Relaxed structures: amorphous Nd0.8Sc0.2O1.09N0.27 on GaN

The learned potential PET-MAD made the insulator by melting and quenching. DFT then relaxed each cell, the stacks only partly.

A cell of the glass alone (N11Nd33O45Sc8), relaxed in r2SCAN:
97
Lattice="12.0399 0.1133 -0.1347 0.1133 11.1194 0.0462 -0.1347 0.0462 12.2405" pbc="T T T"
O 4.17 9.698 0.26
Nd 9.628 10.65 0.359
O 4.761 5.192 0.587
N 7.36 10.433 0.718
O 11.564 2.807 0.867
N 8.298 5.313 0.936
Sc 9.774 6.767 0.878
Nd 9.174 3.019 1.002
Sc 5.788 3.387 0.954
O 4.778 1.697 1.101
O 2.549 7.371 1.175
O 2.102 0.55 1.462
N 11.606 6.516 1.628
O 2.414 4.117 1.732
Sc 7.226 8.545 1.652
O 9.236 8.561 1.659
O 7.333 2.681 2.288
Nd 2.91 9.535 2.275
N 9.618 0.685 2.438
Nd 0.006 0.846 2.406
Nd 6.458 0.492 2.47
Nd 0.131 4.342 2.553
Nd 3.868 5.823 2.727
Nd 3.238 2.221 2.837
O 6.08 7.03 2.994
O 5.228 3.933 3.125
Nd 7.37 5.048 3.094
O 9.863 4.071 3.21
O 7.273 9.57 3.549
O 0.716 9.972 3.509
Nd 0.302 7.624 3.605
O 1.022 2.336 3.73
N 4.475 10.658 3.655
O 3.301 7.764 4.046
Nd 9.515 9.735 4.048
Nd 9.139 2.209 4.472
O 0.935 5.521 4.503
Nd 5.453 8.666 4.587
N 10.518 7.705 4.796
O 3.577 5.021 5.12
O 3.519 2.191 5.161
O 7.791 4.295 5.236
Sc 4.265 0.389 5.437
Nd 10.083 5.435 5.438
O 6.113 1.267 5.535
Sc 2.51 6.698 5.611
O 10.785 3.305 5.701
Nd 5.43 3.565 5.694
Nd 1.573 3.526 5.768
N 10.24 11.224 5.832
O 1.172 8.257 5.921
Nd 0.709 10.563 5.88
O 0.791 1.559 6.764
Sc 11.452 7.883 6.756
O 5.672 9.418 6.79
O 3.031 10.854 6.881
N 11.762 5.975 7.358
O 3.269 6.89 7.408
Nd 10.771 2.083 7.563
N 9.322 7.957 7.659
Nd 6.397 0.606 7.8
O 6.077 2.972 7.938
O 11.96 9.728 7.945
O 2.699 3.599 7.956
Nd 9.681 10.189 8.013
O 8.546 1.305 8.155
Nd 7 7.916 8.209
Nd 3.425 8.976 8.287
Nd 2.216 1.365 8.476
Nd 1.816 5.774 8.891
Nd 9.999 6.155 9.146
O 7.538 9.937 9.174
O 10.246 3.775 9.268
O 7.699 5.796 9.305
O 0.114 1.204 9.499
Nd 4.639 3.351 9.641
O 4.895 0.868 9.683
Nd 8.106 2.994 9.67
O 5.128 8.333 9.673
O 2.505 10.642 9.917
Sc 0.713 9.778 9.991
N 1.8 7.935 10.068
O 3.659 5.367 10.403
Nd 11.751 2.971 10.848
O 2.506 2.739 10.941
Nd 6.076 10.054 11.016
O 0.847 5.047 11.133
O 10.183 7.036 11.222
O 9.404 1.808 11.322
N 6.41 3.454 11.271
Nd 6.754 5.819 11.421
O 11.669 9.767 11.547
Nd 3.843 7.536 11.558
Nd 3.184 0.663 11.765
Sc 2.622 4.473 11.947
Nd 0.383 7.316 12.002
O 6.221 7.934 12.192

A cell of the glass alone (N11Nd33O45Sc8), relaxed in r2SCAN:
97
Lattice="11.8923 -0.188 -0.3148 -0.188 11.8799 -0.2301 -0.3148 -0.2301 12.1093" pbc="T T T"
Nd 11.425 6.173 -0.365
O 5.076 8.08 -0.208
O 8.769 5.727 -0.137
Nd 10.173 9.817 -0.137
Sc 2.026 3.355 -0.02
O 7.014 2.196 0.065
O 2.974 10.256 0.134
Sc 7.243 0.024 0.646
Nd 11.325 1.499 0.829
O 8.101 10.18 0.811
O 11.636 11.211 0.752
O 5.468 10.816 1.054
O 9.901 3.435 1.325
O 2.984 7.263 1.405
Nd 1.489 9.091 1.478
O 7.297 7.546 1.652
O 1.121 3.207 1.772
Nd 5.527 2.964 1.851
Sc 3.618 11.384 1.898
O 11.643 5.977 2.135
Nd 5.116 8.339 2.083
Nd 8.677 5.68 2.261
O 10.383 9.141 2.311
O 7.338 0.992 2.417
Sc 8.392 9.036 2.569
O 2.047 0.06 2.749
Sc 11.477 4.021 2.74
O 4.535 1.179 2.922
N 7.112 4.207 3.093
N 3.892 4.072 3.217
Nd 2.411 5.816 3.184
N 11.067 1.475 3.257
O 4.131 10.066 3.353
Nd -0.144 11.308 3.381
Nd 8.759 2.437 3.5
Nd 2.393 2.207 3.632
O 1.192 9.226 3.721
O 4.453 7.051 3.97
Nd 6.322 -0.075 4.099
O 8.9 7.212 4.077
N 7.46 9.959 4.111
Nd 11.234 7.853 4.195
O 1.109 4.148 4.434
N 10.266 4.347 4.404
Nd 5.471 5.039 4.62
Nd 3.086 8.767 5.061
O 1.519 6.892 5.174
O 11.117 10.079 5.204
O 7.962 1.163 5.317
Nd 11.462 2.198 5.515
Sc 9.108 5.549 5.641
Nd 7.017 8.291 5.769
Nd 9.052 10.954 5.804
N 1.639 1.385 5.865
Sc 0.357 5.432 5.922
O 7.09 6.046 6.179
N 10.739 6.372 6.56
O 4.8 4.099 6.731
O 4.942 8.688 6.683
O 2.608 10.237 6.707
Nd 0.73 11.331 6.926
O 8.707 4.072 7.184
N 10.449 0.816 7.275
Nd 2.843 2.858 7.255
N 8.51 9.241 7.279
O 0.721 4.04 7.35
Nd 8.216 1.821 7.65
O 6.875 -0.082 7.845
Nd 4.362 11.201 7.878
Nd 6.482 4.801 8.039
Nd 10.706 4.309 8.352
Nd 10.197 8.032 8.372
N 3.578 1.294 8.705
Nd 4.414 7.807 8.712
O -0.177 10.309 8.978
Nd 7.594 10.359 9.258
O 6.836 2.958 9.373
O 3.518 9.845 9.524
Nd 10.994 0.51 9.58
O 10.284 5.992 9.615
O 9.758 2.562 9.675
O 5.556 6.021 9.775
O 2.461 7.205 9.77
O 5.986 8.94 9.863
O 8.745 8.479 10.215
Nd 1.429 9.226 10.257
Nd 5.078 1.9 10.416
O 5.679 11.548 10.641
O 9.345 -0.278 10.953
O 0.533 1.777 11.313
Nd 8.321 3.287 11.31
Nd 7.015 7.285 11.277
Sc 4.599 9.869 11.255
Nd 3.286 5.998 11.469
O 1.176 4.937 11.591
N -0.128 8.282 11.815
O 3.767 3.339 11.875

A cell of the glass alone (N11Nd33O45Sc8), relaxed in r2SCAN:
97
Lattice="11.909 -0.1712 -0.2363 -0.1712 12.0198 0.1269 -0.2363 0.1269 11.8042" pbc="T T T"
Nd 11.524 5.214 -0.064
Nd 8.506 11.709 0.144
O 9.225 4.53 0.157
Nd 5.042 0.517 0.348
O 5.934 2.628 0.569
Nd 7.414 6.179 0.612
Sc 5.685 9.431 0.638
O 0.989 9.889 0.683
Nd 1.666 2.832 0.755
Sc 8.032 2.926 0.83
O 9.871 9.892 1.315
O 11.286 6.859 1.476
Sc 11.528 8.791 1.532
N 4.059 10.36 1.487
N 8.908 1.355 1.726
O 6.546 8.015 1.724
O 0.639 0.756 1.841
O 7.006 10.819 2.118
O -0.017 3.764 2.208
O 3.045 3.683 2.327
O 7.335 4.384 2.273
Nd 5.3 3.427 2.639
Nd 2.038 11.168 2.615
Nd 10.944 1.482 2.94
Nd 10.198 5.039 2.893
O 8.651 6.676 2.923
Nd 8.329 8.956 2.855
O 5.818 1.304 3.015
Sc 7.659 0.391 3.117
O 0.525 9.54 3.498
Nd 5.071 10.232 3.823
Nd 1.727 4.315 4.088
O 9.423 0.203 4.275
Nd 6.913 6.061 4.286
O 3.455 11.798 4.28
O 0.061 5.976 4.52
O 6.29 8.313 4.748
O 9.382 8.568 4.826
O 0.296 2.694 4.904
O 9.58 4.02 4.87
Nd 1.549 7.795 4.866
O 6.619 11.547 4.98
O 5.866 3.8 5.114
Nd 11.025 10.164 5.08
Nd 4.961 1.296 5.363
O 3.109 3.022 5.434
O 3.369 9.229 5.425
O 3.12 6.064 5.542
Nd 10.21 6.498 5.892
Sc 8.39 0.322 6.102
Sc 1.637 1.655 6.132
Sc 10.912 3.035 6.262
N 7.808 6.058 6.325
N 0.526 11.85 6.282
Nd 7.804 3.611 6.5
Nd 4.806 7.884 6.496
N 0.452 8.695 6.57
Nd 8.032 8.882 6.714
Nd 4.121 4.54 6.892
O 9.308 10.84 6.897
O 3.377 0.749 7.018
O 6.605 1.159 7.029
N 9.487 1.829 7.106
Nd 2.236 10.562 7.151
O 10.695 4.632 7.464
Nd 11.213 0.062 7.808
N 0.645 2.337 7.814
N 9.712 7.8 7.778
N 5.988 9.248 8.003
O 4.786 6.51 8.403
O 7.679 3.956 8.767
Nd 5.632 11.52 8.85
Nd -0.118 8.494 8.885
N 3.308 3.898 9.038
Nd 8.936 6.057 8.962
Nd 0.71 4.362 9.11
Nd 2.78 1.417 9.18
O 3.494 10.991 9.208
Nd 9.467 2.477 9.515
Sc 5.866 7.871 9.51
N 0.64 10.857 9.484
O 11.148 6.165 9.719
O 1.963 7.811 9.802
O 4.917 1.346 9.956
O 10.037 0.254 10.145
Nd 5.799 3.44 10.093
O 7.568 7.276 10.344
Nd 3.399 6.045 10.42
O 11.559 2.987 10.547
O 7.757 1.947 10.882
Nd 2.554 9.707 10.851
O 4.61 8.39 10.995
O 6.158 11.086 11.18
O 1.587 4.991 11.413
O 5.403 5.376 11.358
Nd -0.032 11.919 11.469
O 2.416 0.973 11.582

A cell of the glass alone (N11Nd33O45Sc8), relaxed in r2SCAN:
97
Lattice="11.64 -0.0964 0.2286 -0.0964 12.3939 0.1333 0.2286 0.1333 11.6038" pbc="T T T"
O 7.861 0.949 0.305
Nd 1.612 7.353 0.544
Sc 10.566 9.327 0.613
O 9.328 11.051 0.645
O 6.731 8.871 0.743
O 4.471 10.758 0.741
Nd 4.308 4.866 0.855
Nd 1.925 10.837 0.998
Nd 7.03 11.262 1.192
Nd 10.096 5.37 1.251
Sc 4.807 8.8 1.26
Nd 7.114 2.693 1.677
O 10.901 7.566 1.665
Nd 1.368 2.053 1.923
O 6.256 4.788 2.021
O 2.925 3.672 2.098
N 2.455 8.789 2.139
O 11.529 10.276 2.168
O 10.73 1.278 2.293
O 5.996 0.556 2.591
O 11.405 4.162 2.682
O 2.166 12.403 2.87
N 5.16 9.155 3.348
Nd 10.129 11.643 3.27
O 3.768 6.025 3.358
O 7.956 11.11 3.365
Nd 4.317 11.519 3.526
Sc 3.49 8.014 3.719
Nd 0.353 8.815 3.673
Nd 1.7 4.803 3.793
N 7.775 2.977 4.038
Nd 10.198 2.813 4.22
Nd 5.638 4.892 4.208
O 0.995 2.534 4.5
Nd 7.228 9.306 4.504
Nd 7.341 0.634 4.556
O 0.272 6.592 4.555
O 9.631 0.687 5.04
O 9.528 8.562 4.997
O 11.478 10.763 5.028
Nd 1.326 0.23 5.068
N 2.324 8.754 5.244
O 5.89 11.17 5.398
O 3.401 12.214 5.728
O 5.27 3.306 5.831
O 7.195 5.899 5.758
Nd 9.913 6.411 5.806
O 2.187 4.858 5.977
N 9.984 3.944 6.431
Nd 7.574 3.554 6.455
Nd 4.074 9.699 6.5
Nd 1.73 6.946 6.673
O 6.534 8.963 6.692
O 0.218 1.063 6.906
O 7.019 1.052 6.87
Nd 4.445 1.504 6.887
Nd 0.746 3.42 6.946
O 4.268 7.175 7.012
Nd 10.65 9.864 7.018
Sc 6.219 7.088 7.097
Nd 9.61 0.994 7.485
O 10.961 7.575 7.459
Nd 6.694 11.12 7.742
N 8.91 11.122 7.896
O 0.914 10.727 8.042
O 2.61 2.17 8.145
O 0.397 5.283 8.486
O 8.236 2.82 8.636
N 4.285 9.986 8.833
O 2.051 7.812 8.898
Nd 1.032 0.568 9.024
O 6.439 6.759 9.012
O 5.037 0.782 9.101
Sc 2.143 9.864 9.328
Nd 9.764 4.332 9.356
Nd 4.063 6.775 9.416
O 11.339 2.76 9.504
O 10.378 0.244 9.695
Nd 11.347 7.399 9.757
Nd 6.981 1.607 10.033
Sc 9.11 11.019 10.068
Sc 1.213 4.264 10.152
Sc 4.658 11.349 10.232
O 6.979 11.463 10.213
Nd 3.613 2.379 10.332
N 3.245 4.721 10.303
N 9.706 9.078 10.275
O 2.642 11.693 10.383
Nd 7.807 7.807 10.61
O 9.414 6.223 10.66
N 1.029 9.303 11.062
N 1.455 2.08 11.202
O 0.433 5.714 11.25
O 5.659 2.908 11.46
Nd 10.429 1.584 11.617
O 4.305 7.329 11.713
O 9.328 3.597 11.797

A periodic stack with two interfaces, and hydrogen caps where the channel is cut (Ga120H18N134Nd35O54Sc9), relaxed in r2SCAN:
370
Lattice="9.5674 5.5237 0 -9.5674 5.5237 0 0 0 49.4727" pbc="T T T"
Ga 6.349 5.523 0.011
Ga 1.598 2.765 0.403
Ga -0.027 11.012 0.361
N -3.19 1.852 0.608
N -1.609 4.534 0.59
N -4.824 4.622 0.562
N 1.579 4.623 0.625
N -3.221 7.352 0.575
N -0.024 7.372 0.579
N 3.184 7.379 0.631
N 1.58 10.089 0.636
N -0.007 1.826 0.677
N 4.766 4.588 0.655
N -6.383 7.344 0.668
N -1.624 10.102 0.662
Ga -3.192 1.851 2.548
Ga -4.78 4.603 2.53
Ga -1.604 4.591 2.536
Ga -3.193 7.357 2.538
Ga -0.004 7.372 2.542
Ga 1.593 4.64 2.615
Ga 4.779 4.6 2.579
Ga -6.349 7.349 2.626
Ga 3.195 7.372 2.566
Ga -1.623 10.106 2.627
Ga 1.618 10.106 2.61
Ga -0.026 1.852 2.667
N 0 0 3.237
N -4.784 2.762 3.237
N -1.595 2.762 3.237
N 1.595 2.762 3.237
N 4.784 2.762 3.237
N -6.378 5.524 3.237
N -3.189 5.524 3.237
N 0 5.524 3.237
N 3.189 5.524 3.237
N 6.378 5.524 3.237
N -1.595 8.286 3.237
N 1.595 8.286 3.237
Ga 0 0 5.194
Ga -4.784 2.762 5.194
Ga -1.595 2.762 5.194
Ga 1.595 2.762 5.194
Ga 4.784 2.762 5.194
Ga -6.378 5.524 5.194
Ga -3.189 5.524 5.194
Ga 0 5.524 5.194
Ga 3.189 5.524 5.194
Ga 6.378 5.524 5.194
Ga -1.595 8.286 5.194
Ga 1.595 8.286 5.194
N -3.189 1.841 5.835
N 0 1.841 5.835
N 3.189 1.841 5.835
N -7.973 4.603 5.835
N -4.784 4.603 5.835
N -1.595 4.603 5.835
N 1.595 4.603 5.835
N 4.784 4.603 5.835
N 7.973 4.603 5.835
N -3.189 7.365 5.835
N 0 7.365 5.835
N 3.189 7.365 5.835
Ga -3.189 1.841 7.792
Ga 0 1.841 7.792
Ga 3.189 1.841 7.792
Ga -7.973 4.603 7.792
Ga -4.784 4.603 7.792
Ga -1.595 4.603 7.792
Ga 1.595 4.603 7.792
Ga 4.784 4.603 7.792
Ga 7.973 4.603 7.792
Ga -3.189 7.365 7.792
Ga 0 7.365 7.792
Ga 3.189 7.365 7.792
N 0 0 8.432
N -4.784 2.762 8.432
N -1.595 2.762 8.432
N 1.595 2.762 8.432
N 4.784 2.762 8.432
N -6.378 5.524 8.432
N -3.189 5.524 8.432
N 0 5.524 8.432
N 3.189 5.524 8.432
N 6.378 5.524 8.432
N -1.595 8.286 8.432
N 1.595 8.286 8.432
Ga 0 0 10.389
Ga -4.784 2.762 10.389
Ga -1.595 2.762 10.389
Ga 1.595 2.762 10.389
Ga 4.784 2.762 10.389
Ga -6.378 5.524 10.389
Ga -3.189 5.524 10.389
Ga 0 5.524 10.389
Ga 3.189 5.524 10.389
Ga 6.378 5.524 10.389
Ga -1.595 8.286 10.389
Ga 1.595 8.286 10.389
N -3.189 1.841 11.029
N 0 1.841 11.029
N 3.189 1.841 11.029
N -7.973 4.603 11.029
N -4.784 4.603 11.029
N -1.595 4.603 11.029
N 1.595 4.603 11.029
N 4.784 4.603 11.029
N 7.973 4.603 11.029
N -3.189 7.365 11.029
N 0 7.365 11.029
N 3.189 7.365 11.029
H -3.189 1.841 12.049
H 0 1.841 12.049
H 3.189 1.841 12.049
H -7.973 4.603 12.049
H -1.595 4.603 12.049
H 4.784 4.603 12.049
H -3.189 7.365 12.049
H 0 7.365 12.049
H 3.189 7.365 12.049
H -3.189 1.841 16.009
H 0 1.841 16.009
H 3.189 1.841 16.009
H -7.973 4.603 16.009
H -1.595 4.603 16.009
H 4.784 4.603 16.009
H -3.189 7.365 16.009
H 0 7.365 16.009
H 3.189 7.365 16.009
N -3.189 1.841 17.029
N 0 1.841 17.029
N 3.189 1.841 17.029
N -7.973 4.603 17.029
N -4.784 4.603 17.029
N -1.595 4.603 17.029
N 1.595 4.603 17.029
N 4.784 4.603 17.029
N 7.973 4.603 17.029
N -3.189 7.365 17.029
N 0 7.365 17.029
N 3.189 7.365 17.029
Ga 0 0 17.669
Ga -4.784 2.762 17.669
Ga -1.595 2.762 17.669
Ga 1.595 2.762 17.669
Ga 4.784 2.762 17.669
Ga -6.378 5.524 17.669
Ga -3.189 5.524 17.669
Ga 0 5.524 17.669
Ga 3.189 5.524 17.669
Ga 6.378 5.524 17.669
Ga -1.595 8.286 17.669
Ga 1.595 8.286 17.669
N 0 0 19.626
N -4.784 2.762 19.626
N -1.595 2.762 19.626
N 1.595 2.762 19.626
N 4.784 2.762 19.626
N -6.378 5.524 19.626
N -3.189 5.524 19.626
N 0 5.524 19.626
N 3.189 5.524 19.626
N 6.378 5.524 19.626
N -1.595 8.286 19.626
N 1.595 8.286 19.626
Ga -3.189 1.841 20.266
Ga 0 1.841 20.266
Ga 3.189 1.841 20.266
Ga -7.973 4.603 20.266
Ga -4.784 4.603 20.266
Ga -1.595 4.603 20.266
Ga 1.595 4.603 20.266
Ga 4.784 4.603 20.266
Ga 7.973 4.603 20.266
Ga -3.189 7.365 20.266
Ga 0 7.365 20.266
Ga 3.189 7.365 20.266
N -3.189 1.841 22.223
N 0 1.841 22.223
N 3.189 1.841 22.223
N -7.973 4.603 22.223
N -4.784 4.603 22.223
N -1.595 4.603 22.223
N 1.595 4.603 22.223
N 4.784 4.603 22.223
N 7.973 4.603 22.223
N -3.189 7.365 22.223
N 0 7.365 22.223
N 3.189 7.365 22.223
Ga 0 0 22.863
Ga -4.784 2.762 22.863
Ga -1.595 2.762 22.863
Ga 1.595 2.762 22.863
Ga 4.784 2.762 22.863
Ga -6.378 5.524 22.863
Ga -3.189 5.524 22.863
Ga 0 5.524 22.863
Ga 3.189 5.524 22.863
Ga 6.378 5.524 22.863
Ga -1.595 8.286 22.863
Ga 1.595 8.286 22.863
N 0 0 24.82
N -4.784 2.762 24.82
N -1.595 2.762 24.82
N 1.595 2.762 24.82
N 4.784 2.762 24.82
N -6.378 5.524 24.82
N -3.189 5.524 24.82
N 0 5.524 24.82
N 3.189 5.524 24.82
N 6.378 5.524 24.82
N -1.595 8.286 24.82
N 1.595 8.286 24.82
Ga 6.366 7.354 25.347
Ga 0.01 1.818 25.403
Ga -1.576 4.614 25.413
Ga -3.183 7.399 25.448
Ga -4.812 4.565 25.494
Ga 1.595 4.63 25.456
Ga 4.789 4.615 25.521
Ga 7.96 4.615 25.546
Ga -6.347 7.353 25.481
Ga 0.017 7.384 25.541
Ga 3.178 7.374 25.553
Ga 1.584 10.117 25.568
N -3.117 1.864 27.201
N 0.045 1.86 27.366
N -1.587 4.62 27.423
N 1.563 4.63 27.418
N -3.176 7.372 27.398
N -4.788 4.5 27.538
N -7.986 4.63 27.534
N 4.802 4.65 27.455
N 7.931 4.639 27.51
N -6.324 7.366 27.469
N 0.043 7.394 27.486
N 3.205 7.381 27.52
Ga -1.575 2.744 27.727
Ga -3.228 5.528 27.713
Ga 1.639 2.785 27.759
Ga 3.181 5.521 28.133
Ga -1.585 8.294 28.134
Ga 4.856 2.826 28.232
Ga -6.385 5.513 28.21
Ga -0.005 5.575 28.184
Ga 6.359 5.688 28.169
Ga 4.926 8.036 28.209
Ga -0.022 0.052 28.268
Ga 1.621 8.322 28.389
N 5.756 6.945 29.704
O 2.957 5.31 29.914
O -1.571 8.086 29.942
N -0.374 0.481 30.031
O -0.244 5.428 29.971
O -6.148 5.59 30.023
N -4.494 8.392 30.048
N 1.646 8.384 30.302
Nd -1.881 1.696 31.206
Sc -5.51 7.172 31.204
Nd -0.412 9.423 31.229
Nd 4.828 4.905 31.254
Nd -2.03 6.144 31.419
Nd 1.485 6.178 31.45
Nd -6.055 3.675 31.484
O -1.73 3.91 32.087
O 7.091 5.203 32.151
O 3.505 3.246 32.335
O -4.243 6.018 32.273
O 3.515 6.977 32.395
O -0.421 7.317 32.53
O -6.701 4.516 33.469
O 1.134 5.044 34.013
O -0.546 1.419 34.133
Nd -0.832 3.807 34.194
Nd 3.024 3.593 34.442
Nd 7.259 5.353 34.479
Nd -4.643 5.474 34.515
Nd 3.8 7.276 34.681
O -3.977 3.172 34.81
O -2.087 5.813 34.911
Nd -0.014 7.322 34.92
N 4.745 5.058 35.027
Nd -8.317 5.554 35.056
N -0.705 9.502 35.266
N -6.331 6.932 35.477
O 2.025 8.255 35.796
O -0.988 3.644 36.563
Nd -3.05 2.406 36.815
O 7.216 5.768 36.965
Nd -2.134 5.625 37.16
Nd 5.078 4.815 37.344
O -4.431 5.483 37.296
O -0.576 7.223 37.265
O 4.413 7.151 37.337
Sc -1.107 9.367 37.333
O -8.354 6.191 37.514
Sc -6.16 6.69 37.558
Nd 2.693 8.567 37.98
O -2.841 8.767 38.024
O 3.841 3.016 38.441
Nd -0.163 2.799 38.654
O 0.367 9.186 38.833
N -2.534 3.237 38.956
O 0.62 4.766 39.389
N -6.386 5.175 39.446
Sc -8.59 5.476 39.429
Nd -0.047 6.913 39.707
O 2.294 7.216 39.772
Nd -4.006 4.75 39.902
O -0.879 0.596 40.137
O 5.059 5.189 40.071
Nd -3.67 8.483 40.141
O 1.564 2.067 40.151
Nd 2.799 4.284 40.186
Nd 6.53 6.915 40.334
N -2.482 6.455 40.5
Sc -6.608 6.502 41.098
O -4.363 3.092 41.586
N 3.991 2.799 41.781
O -8.112 5.009 41.812
Nd 2.879 8.099 41.766
O 0.17 6.95 42.179
O 3.022 5.833 42.285
O -2.546 9.147 42.3
Nd 8.695 5.217 42.418
O -5.634 5.631 42.724
Nd -2.067 6.766 42.715
N 7.007 6.752 42.709
Nd 5.071 5.047 42.981
Sc -3.023 3.1 43.241
Nd 0.982 5.04 43.221
O -1.469 4.552 43.504
Sc -7.334 5.005 43.719
Sc -5.363 7.407 43.706
O 2.954 8.785 44.207
O 0.282 10.575 44.572
O 4.096 3.692 44.695
O -3.645 6.973 44.753
O -6.754 6.509 44.996
N 1.442 5.918 45.191
O 0.639 2.975 45.326
O -3.386 3.35 45.254
O 5.321 6.023 45.266
Nd 3.338 7.229 45.876
Nd -1.245 4.189 46.041
Nd 0.776 0.907 46.239
Nd -4.829 5.239 46.17
Nd 5.972 3.699 46.261
Nd 2.493 3.941 46.267
Nd 0.034 7.443 46.381
Sc 6.34 7.197 46.629
N -1.303 2.261 47.417
O -3.098 5.393 47.53
O 4.821 8.248 47.547
O 1.666 8.278 47.531
O -1.718 8.419 47.531
O 4.426 2.84 47.594
O -0.096 5.524 47.605
O 3.168 5.591 47.635
O -6.78 5.701 47.586
O 6.392 5.456 47.684
Ga -1.59 2.695 49.242
Ga -3.178 5.495 49.349
Ga 4.742 2.769 49.402
Ga -6.439 5.527 49.363
Ga -0.057 5.511 49.422
Ga 3.219 5.55 49.423
Ga -1.644 8.278 49.363
Ga 1.608 8.252 49.376
Ga 4.77 8.289 49.394
